Relaxed surfaces of CuHO4Co2 (R-3m)

Miller indices refer to the conventional cell with roughly a = 2.8 Å, c = 30.0 Å. A slab's termination, or an adsorbate's site, needn't be the most stable one. Unless it was free, the lattice is the bulk crystal's, which may come from another functional.

A (10-14) slab (10 Co, 5 Cu, 5 H and 20 O atoms), relaxed in r2SCAN+U:
40
Lattice="2.8413 0 0 0 10.5037 0 0 0 24.6493" pbc="T T F"
O 0 1.776 7.131
O 0 6.52 7.222
H 0 5.548 7.518
Co 1.421 2.868 7.623
Cu 0 0.068 7.732
Co 1.421 7.578 7.775
O 0 4.081 8.021
O 0 8.781 8.196
O 1.421 2.542 9.436
O 1.421 7.209 9.561
Co 0 3.708 9.867
Cu 1.421 0.758 9.954
H 1.421 5.848 9.999
Co 0 8.35 10.064
O 1.421 4.876 10.361
O 1.421 9.515 10.572
O 0 3.309 11.758
O 0 7.92 11.925
Co 1.421 4.486 12.239
Cu 0 1.537 12.325
H 0 6.789 12.325
Co 1.421 9.092 12.41
O 0 5.658 12.724
O 0 10.269 12.892
O 1.421 4.063 14.078
O 1.421 8.702 14.288
Co 0 5.228 14.586
Cu 1.421 2.316 14.696
H 1.421 7.73 14.651
Co 0 9.87 14.782
O 1.421 6.369 15.088
O 1.421 0.532 15.213
O 0 4.797 16.453
O 0 9.497 16.629
Cu 0 3.006 16.917
Co 1.421 6 16.874
Co 1.421 0.206 17.026
H 0 8.03 17.131
O 0 7.058 17.427
O 0 1.298 17.518

A (0001) slab (8 Co, 4 Cu, 4 H and 16 O atoms), relaxed in r2SCAN+U:
32
Lattice="2.8413 0 0 0 4.9213 0 0 0 34.0963" pbc="T T F"
H 0 4.832 7.267
O 1.421 2.483 8.238
O 0 4.909 8.226
Co 0 1.681 9.186
Co 1.421 4.07 9.212
O 1.421 0.823 10.165
O 0 3.284 10.178
Cu 1.421 0.824 12.017
Cu 0 3.277 12.037
O 1.421 0.817 13.879
O 0 3.279 13.887
Co 0 0.011 14.853
Co 1.421 2.445 14.86
O 0 1.632 15.816
O 1.421 4.103 15.819
H 1.421 4.113 16.881
H 0 1.629 17.215
O 0 1.638 18.277
O 1.421 4.109 18.281
Co 1.421 0.81 19.244
Co 0 3.297 19.237
O 0 0.003 20.218
O 1.421 2.462 20.209
Cu 1.421 2.464 22.059
Cu 0 4.918 22.079
O 1.421 2.457 23.919
O 0 4.918 23.931
Co 0 1.672 24.884
Co 1.421 4.06 24.91
O 1.421 0.832 25.87
O 0 3.259 25.858
H 1.421 0.91 26.829

A (10-17) slab (20 Co, 10 Cu, 10 H and 40 O atoms), relaxed in r2SCAN+U:
80
Lattice="5.6826 0 0 -1.4207 11.5121 0 0 0 24.8039" pbc="T T F"
H 1.421 1.339 7.262
O 0 9.515 7.25
O 2.841 9.498 7.278
Co 1.458 10.669 7.527
Co 4.225 10.669 7.527
O 4.262 0.412 7.667
O 1.421 0.466 7.668
Cu 2.841 7.943 8.216
Cu 0 7.955 8.184
O 0.002 3.866 8.488
O 2.839 3.865 8.491
Co 1.42 5.014 8.83
Co 4.263 5.014 8.826
H -0.007 2.987 8.998
H 2.849 2.986 8.999
O 0 6.282 9.001
O 2.842 6.273 9.008
O 1.417 10.711 9.363
O 4.266 10.712 9.363
Co 1.421 0.458 9.598
Co 4.262 0.451 9.564
O 0.004 1.679 9.828
O 2.837 1.679 9.828
Cu 1.415 9.064 10.223
Cu 4.268 9.064 10.223
O 1.419 5 10.655
O 4.263 4.998 10.652
Co 0 6.226 10.908
Co 2.842 6.223 10.912
O 1.421 7.468 11.173
O 4.261 7.468 11.172
H 1.42 3.732 11.416
H 4.263 3.732 11.416
O 1.421 0.385 11.485
O 4.262 0.391 11.494
Co -0.002 1.618 11.707
Co 2.843 1.619 11.707
O 1.42 2.868 11.972
O 4.262 2.869 11.973
Cu 0 10.276 12.392
Cu 2.841 10.294 12.412
O 0 6.189 12.83
O 2.841 6.189 12.832
Co 1.419 7.439 13.097
Co 4.264 7.439 13.097
O 0 8.667 13.31
O 2.841 8.673 13.319
H -0.001 5.326 13.388
H 2.842 5.326 13.388
O 0.001 1.589 13.631
O 2.841 1.589 13.631
Co 1.42 2.834 13.892
Co 4.262 2.832 13.896
O 2.843 4.058 14.148
O -0.001 4.059 14.152
Cu 1.426 11.505 14.581
Cu 4.256 11.505 14.581
O 1.425 7.379 14.976
O 4.258 7.378 14.976
Co 0 8.607 15.239
Co 2.841 8.6 15.206
O 1.425 9.858 15.44
O 4.258 9.858 15.44
O 1.42 2.785 15.796
O 4.262 2.776 15.803
H 1.413 6.072 15.805
H 4.269 6.07 15.806
Co -0.001 4.044 15.978
Co 2.842 4.043 15.974
O 1.423 5.192 16.313
O 4.26 5.191 16.315
Cu 1.421 1.115 16.588
Cu 4.262 1.103 16.62
O 0 8.645 17.137
O 2.841 8.592 17.136
Co 1.384 9.901 17.277
Co 4.299 9.901 17.277
H 2.841 7.719 17.542
O 0 11.072 17.526
O 2.841 11.054 17.554

A (10-11) slab (10 Co, 5 Cu, 5 H and 20 O atoms), relaxed in r2SCAN+U with the first 13 atoms held:
40
Lattice="2.8413 0 0 -1.4207 10.0118 0 0 0 26.5982" pbc="T T F"
Co 0 3.088 11.432
O 1.421 6.503 11.975
H 1.421 5.308 12.073
O 1.421 4.114 12.171
Co 0 7.528 12.713
O 0 2.252 13.147
Cu 0 0.403 13.299
O 1.421 8.566 13.451
Co 1.421 3.29 13.885
O 0 6.704 14.427
H 0 5.51 14.525
O 0 4.315 14.623
Co 1.421 7.73 15.166
O 1.421 6.028 7.212
Co 0 6.94 7.853
O 0 1.758 8.337
O 1.421 8.111 8.525
Cu 1.421 9.95 8.503
Co 1.421 2.733 9.002
H 0 4.907 9.591
O 0 6.291 9.561
O 0 3.846 9.679
Co 1.421 7.319 10.249
O 1.421 2.047 10.721
Cu 1.421 0.181 10.796
O 0 8.357 11.013
O 1.421 2.463 15.599
Cu 1.421 0.618 15.753
O 0 8.774 15.878
Co 0 3.493 16.341
O 1.421 6.964 16.936
H 1.421 5.928 17.009
O 1.421 4.5 17.092
Co 0 8.078 17.613
Cu 0 0.797 18.117
O 0 2.641 18.067
O 1.421 9.004 18.343
Co 1.421 3.682 18.764
O 0 4.565 19.624
H 0 5.526 19.659

A (10-17) slab (10 Co, 5 Cu, 5 H and 20 O atoms), relaxed in r2SCAN+U with the first 15 atoms held:
40
Lattice="2.8413 0 0 -1.4207 11.5121 0 0 0 24.6629" pbc="T T F"
O 1.421 4.954 10.738
Co 0 6.196 10.969
O 1.421 7.449 11.195
H 1.421 3.915 11.336
O 1.421 0.381 11.476
Co 0 1.634 11.702
O 1.421 2.876 11.933
Cu 0 10.285 12.402
O 0 6.181 12.871
Co 1.421 7.424 13.102
O 0 8.677 13.327
H 0 5.142 13.468
O 0 1.608 13.609
Co 1.421 2.861 13.835
O 0 4.104 14.066
H 1.421 1.274 7.221
O 0 9.437 7.257
Co 1.421 10.582 7.501
O 1.421 0.407 7.639
Cu 0 7.889 8.238
O 0 3.812 8.503
Co 1.421 4.966 8.874
H 0 2.937 9.032
O 0 6.222 9.044
O 1.421 10.682 9.368
Co 1.421 0.427 9.604
O 0 1.647 9.807
Cu 1.421 9.057 10.278
Cu 0 0.017 14.568
O 1.421 7.399 14.987
Co 0 8.631 15.243
O 1.421 9.893 15.414
O 1.421 2.835 15.741
H 1.421 6.163 15.788
Co 0 4.109 15.913
O 1.421 5.235 16.25
Cu 1.421 1.164 16.575
O 0 8.71 17.115
Co 1.421 9.934 17.245
O 0 11.131 17.502

A (11-23) slab (32 Co, 16 Cu, 16 H and 64 O atoms), relaxed in r2SCAN+U:
128
Lattice="9.8426 0 0 -0.8202 10.0788 0 0 0 25.3918" pbc="T T F"
O 0.886 5.824 7.271
O 5.816 5.865 7.317
H 1.008 4.879 7.418
Co 7.328 6.714 7.538
Co 2.483 6.823 7.524
O 8.942 7.732 7.55
O 4.009 7.774 7.547
Cu 9.013 9.494 7.942
O 5.005 1.263 8.049
Cu 4.102 9.535 7.956
O 0.076 1.229 8.051
Co 1.621 2.145 8.223
Co 6.547 2.212 8.221
O 3.209 3.122 8.158
O 8.152 3.148 8.171
H 3.203 4.094 8.357
H 8.121 4.119 8.398
O 3.268 5.683 8.673
O 8.221 5.665 8.719
Co 4.908 6.62 8.743
Co -0.034 6.625 8.767
O 1.614 7.573 8.927
O 6.546 7.57 8.943
Cu 1.645 9.39 9.177
Cu 6.577 9.393 9.158
O 2.493 1.13 9.447
O 7.402 1.14 9.417
Co 4.128 2.097 9.481
Co 9.042 2.092 9.476
O 0.827 3.027 9.587
O 5.745 3.037 9.612
H 0.841 4.5 9.919
H 5.757 4.509 9.885
O 0.825 5.493 10.102
O 5.74 5.502 10.089
Co 2.479 6.439 10.227
Co 7.401 6.437 10.234
O 9.026 7.396 10.344
O 4.092 7.4 10.361
Cu 4.101 9.233 10.596
Cu 9.024 9.234 10.573
O 0.008 0.994 10.83
O 4.926 0.995 10.831
Co 1.638 1.952 10.94
Co 6.551 1.95 10.946
O 3.286 2.905 11.035
O 8.204 2.902 11.032
H 3.279 3.944 11.225
H 8.198 3.939 11.231
O 3.277 5.316 11.507
O 8.205 5.313 11.52
Co -0.009 6.26 11.642
Co 4.904 6.263 11.628
O 1.64 7.226 11.755
O 6.558 7.223 11.76
Cu 1.64 9.064 12.003
Cu 6.565 9.059 12.004
O 2.458 0.829 12.235
O 7.387 0.822 12.234
Co 4.11 1.789 12.359
Co 9.018 1.786 12.356
O 0.822 2.748 12.462
O 5.746 2.738 12.459
H 0.819 3.81 12.661
H 5.743 4.066 12.731
O 0.816 5.138 12.932
O 5.74 5.128 12.93
Co 2.452 6.087 13.033
Co 7.387 6.09 13.036
O 4.104 7.047 13.157
O 9.017 7.054 13.158
Cu 4.102 8.891 13.388
Cu 9.019 8.896 13.388
O 0.004 0.653 13.631
O 4.921 0.65 13.637
Co 6.57 1.616 13.749
Co 1.658 1.613 13.764
O 3.285 2.56 13.885
O 8.2 2.563 13.872
H 3.283 3.932 14.167
H 8.206 3.937 14.161
O 3.276 4.971 14.357
O 8.2 4.974 14.359
Co 0.011 5.926 14.446
Co 4.924 5.924 14.452
O 1.636 6.881 14.561
O 6.553 6.882 14.562
Cu 1.641 8.722 14.796
Cu 6.56 8.721 14.819
O 2.47 0.476 15.031
O 7.378 0.48 15.047
Co 4.083 1.437 15.164
Co 9.003 1.439 15.158
O 0.822 2.374 15.303
O 5.737 2.383 15.289
H 0.805 3.367 15.507
H 5.721 3.376 15.473
O 0.817 4.84 15.78
O 5.735 4.849 15.805
Co 2.434 5.779 15.911
Co 7.363 5.784 15.916
O 4.069 6.746 15.945
O 9.002 6.736 15.975
Cu 4.097 8.565 16.215
Cu 9.007 8.562 16.234
O 0.016 0.306 16.448
O 4.947 0.303 16.464
Co 1.654 1.256 16.648
Co 6.596 1.251 16.624
O 3.293 2.193 16.719
O 8.183 2.211 16.672
H 3.358 3.782 17.035
H 8.283 3.757 16.994
O 8.253 4.728 17.221
O 3.352 4.754 17.234
Co 0.015 5.664 17.171
Co 4.941 5.731 17.169
O 1.557 6.613 17.342
O 6.486 6.647 17.34
Cu 1.639 8.419 17.436
Cu 6.571 8.461 17.45
O 2.552 0.102 17.844
O 7.462 0.144 17.842
Co 4.079 1.053 17.867
Co 9.076 1.162 17.854
H 5.554 2.997 17.974
O 0.746 2.011 18.075
O 5.676 2.052 18.121

A (11-20) slab (16 Co, 8 Cu, 8 H and 32 O atoms), relaxed in r2SCAN+U:
64
Lattice="4.9213 0 0 1.6404 9.9781 0 0 0 24.0846" pbc="T T F"
O 3.218 3.72 7.016
O 3.364 6.275 7.036
O 5.015 1.804 7.091
H 3.24 4.738 7.061
O 1.552 8.169 7.08
Co 1.632 2.765 7.163
Co 4.889 7.192 7.156
Cu 1.649 9.972 7.228
Co 4.118 2.814 8.427
O 0.825 3.766 8.437
H 5.743 5.16 8.394
O 5.76 6.215 8.443
Co 2.468 7.185 8.395
Cu 2.471 0.004 8.46
O 2.489 1.849 8.477
O 4.089 8.14 8.484
Cu 4.915 0.007 9.884
O 4.929 1.862 9.891
Co 1.657 2.83 9.885
O 3.29 3.776 9.868
H 3.292 5.153 9.878
O 3.287 6.216 9.876
Co 4.933 7.167 9.909
O 1.635 8.133 9.893
Cu 2.475 0.011 11.299
O 2.468 1.864 11.305
Co 4.101 2.829 11.285
O 0.828 3.787 11.301
H 0.825 4.867 11.299
O 5.746 6.212 11.307
Co 2.458 7.166 11.307
O 4.11 8.136 11.302
Cu 0.015 0.011 12.733
O 4.929 1.864 12.729
Co 1.64 2.829 12.748
O 3.288 3.787 12.733
H 3.286 4.866 12.734
O 3.285 6.213 12.725
Co 4.918 7.166 12.725
O 1.649 8.136 12.73
Cu 2.455 0.007 14.149
O 2.468 1.862 14.143
Co 4.118 2.829 14.148
Co 2.472 7.167 14.123
O 4.096 8.133 14.139
O 0.829 3.776 14.165
H 5.752 5.152 14.155
O 5.747 6.216 14.156
O 1.628 8.139 15.549
Cu 0.01 0.004 15.573
O 4.949 1.849 15.556
Co 1.657 2.813 15.606
O 3.285 3.765 15.597
H 3.282 5.159 15.639
O 3.299 6.215 15.588
Co 4.929 7.184 15.637
Cu 4.11 9.971 16.805
O 2.554 1.803 16.943
Co 4.092 2.764 16.87
Co 2.428 7.19 16.876
O 0.757 3.719 17.017
H 5.7 4.737 16.973
O 5.825 6.274 16.996
O 4.012 8.168 16.952

A (11-23) slab (16 Co, 8 Cu, 8 H and 32 O atoms), relaxed in r2SCAN+U with the first 24 atoms held:
64
Lattice="4.9213 0 0 -0.8202 10.0788 0 0 0 25.2228" pbc="T T F"
Cu 4.101 9.278 10.586
O 0 1.036 10.848
Co 1.64 2 10.985
O 3.281 2.952 11.12
H 3.281 4.138 11.289
O 3.281 5.325 11.458
Co 0 6.277 11.594
O 1.64 7.24 11.731
Cu 1.64 9.078 11.993
O 2.461 0.836 12.254
Co 4.101 1.8 12.391
O 0.82 2.752 12.527
H 0.82 3.938 12.696
O 0.82 5.124 12.865
Co 2.461 6.076 13
O 4.101 7.04 13.138
Cu 4.101 8.877 13.399
O 0 0.636 13.661
Co 1.64 1.599 13.798
O 3.281 2.551 13.933
H 3.281 3.738 14.102
O 3.281 4.924 14.271
Co 0 5.876 14.407
O 1.64 6.84 14.544
O 0.887 5.915 7.229
H 1.013 4.968 7.362
Co 2.488 6.907 7.495
O 4.034 7.84 7.54
Cu 4.093 9.601 7.967
O 0.061 1.323 8.087
O 3.207 3.199 8.211
Co 1.612 2.228 8.268
H 3.184 4.168 8.414
O 3.279 5.745 8.637
Co -0.024 6.685 8.745
O 1.611 7.638 8.922
Cu 1.637 9.451 9.224
O 2.491 1.191 9.478
Co 4.11 2.159 9.542
O 0.816 3.1 9.648
H 0.837 4.52 9.878
O 0.824 5.538 10.038
Co 2.475 6.479 10.194
O 4.102 7.434 10.315
Cu 1.645 8.677 14.817
O 2.459 0.433 15.04
Co 4.075 1.387 15.207
O 0.812 2.317 15.348
H 0.798 3.319 15.529
O 0.82 4.78 15.717
Co 2.449 5.707 15.86
O 4.087 6.664 15.932
Cu 4.083 8.485 16.23
O 0.001 0.227 16.461
Co 1.65 1.174 16.691
O 3.261 2.122 16.739
H 3.353 3.674 17.003
Co 0.029 5.59 17.124
O 3.35 4.659 17.159
O 1.569 6.539 17.301
Cu 1.645 8.35 17.436
O 2.553 0.022 17.861
Co 4.14 1.041 17.886
O 0.725 1.919 18.098

A (01-12) slab (10 Co, 5 Cu, 5 H and 20 O atoms), relaxed in r2SCAN+U:
40
Lattice="2.8413 0 0 0 10.1121 0 0 0 28.3195" pbc="T T F"
O 0 5.949 7.057
Co 1.421 6.631 7.94
O 0 7.491 8.994
H 1.421 4.537 9.077
O 1.421 5.445 9.403
Cu 0 9.27 9.412
O 0 0.956 9.697
Co 0 6.253 10.42
Co 1.421 1.689 10.612
O 1.421 7.054 11.377
O 0 2.618 11.527
H 0 3.686 11.696
Cu 1.421 8.895 11.678
O 0 5.023 11.882
O 1.421 0.6 12.114
Co 1.421 5.841 12.838
Co 0 1.447 13.052
O 0 6.684 13.809
O 1.421 2.274 13.997
H 1.421 3.459 14.16
Cu 0 8.515 14.16
O 1.421 4.644 14.323
O 0 0.235 14.51
Co 0 5.472 15.267
Co 1.421 1.077 15.482
O 1.421 6.318 16.206
O 0 1.896 16.437
H 0 3.233 16.623
Cu 1.421 8.135 16.642
O 0 4.301 16.792
O 1.421 9.977 16.943
Co 1.421 5.23 17.707
Co 0 0.666 17.9
O 0 5.963 18.622
O 1.421 1.474 18.917
Cu 0 7.761 18.907
H 1.421 2.382 19.243
O 0 9.54 19.325
Co 1.421 0.287 20.38
O 0 0.97 21.262

A (11-26) slab (16 Co, 8 Cu, 8 H and 32 O atoms), relaxed in r2SCAN+U:
64
Lattice="4.9213 0 0 1.6404 10.3748 0 0 0 25.7806" pbc="T T F"
O 3.332 5.148 7.116
Co 4.825 5.972 7.461
O 1.513 6.925 7.652
H 0.611 3.78 8.125
Cu 1.639 8.618 8.258
O 0.782 4.668 8.461
O 0.122 0.026 8.606
Co 2.447 5.628 8.671
Co 1.669 0.919 8.902
O 3.259 1.902 8.98
O 4.046 6.547 9.007
H 3.218 2.836 9.354
Cu 4.116 8.33 9.467
O 3.254 4.328 9.858
O 4.171 10.106 9.962
Co 4.161 0.683 10.129
Co 4.861 5.253 10.116
O 0.86 1.602 10.371
O 1.597 6.182 10.35
Cu 1.64 7.975 10.827
H 0.816 3.008 10.895
O 0.788 3.967 11.234
O 1.68 9.776 11.324
Co 2.446 4.9 11.46
Co 1.665 0.343 11.572
O 4.074 5.84 11.72
O 3.321 1.281 11.778
H 3.298 2.272 12.12
Cu 4.105 7.64 12.199
O 3.254 3.613 12.614
O 4.136 9.432 12.687
Co 4.873 4.542 12.861
Co 5.79 10.371 12.92
O 1.606 5.482 13.094
O 0.847 0.926 13.167
Cu 1.637 7.274 13.581
H 0.804 2.267 13.66
O 0.78 3.258 14.002
O 1.668 9.074 14.06
Co 2.436 4.196 14.208
Co 3.296 10.014 14.321
O 3.313 0.572 14.547
O 4.062 5.138 14.456
H 3.285 1.531 14.885
Cu 4.101 6.938 14.954
O 3.241 2.936 15.41
O 4.144 8.731 15.431
Co 4.861 3.856 15.651
Co 5.802 9.661 15.664
O 1.571 4.807 15.819
O 0.847 0.21 15.923
Cu 1.625 6.584 16.313
H 0.883 1.703 16.426
O 0.842 2.637 16.801
O 1.696 8.366 16.773
Co 2.432 3.62 16.878
Co 3.294 9.285 17.11
O 3.979 4.512 17.175
O 4.96 10.245 17.319
Cu 4.102 6.295 17.523
H 3.49 0.759 17.656
O 4.228 7.988 18.129
Co 5.838 8.942 18.319
O 2.41 9.765 18.665
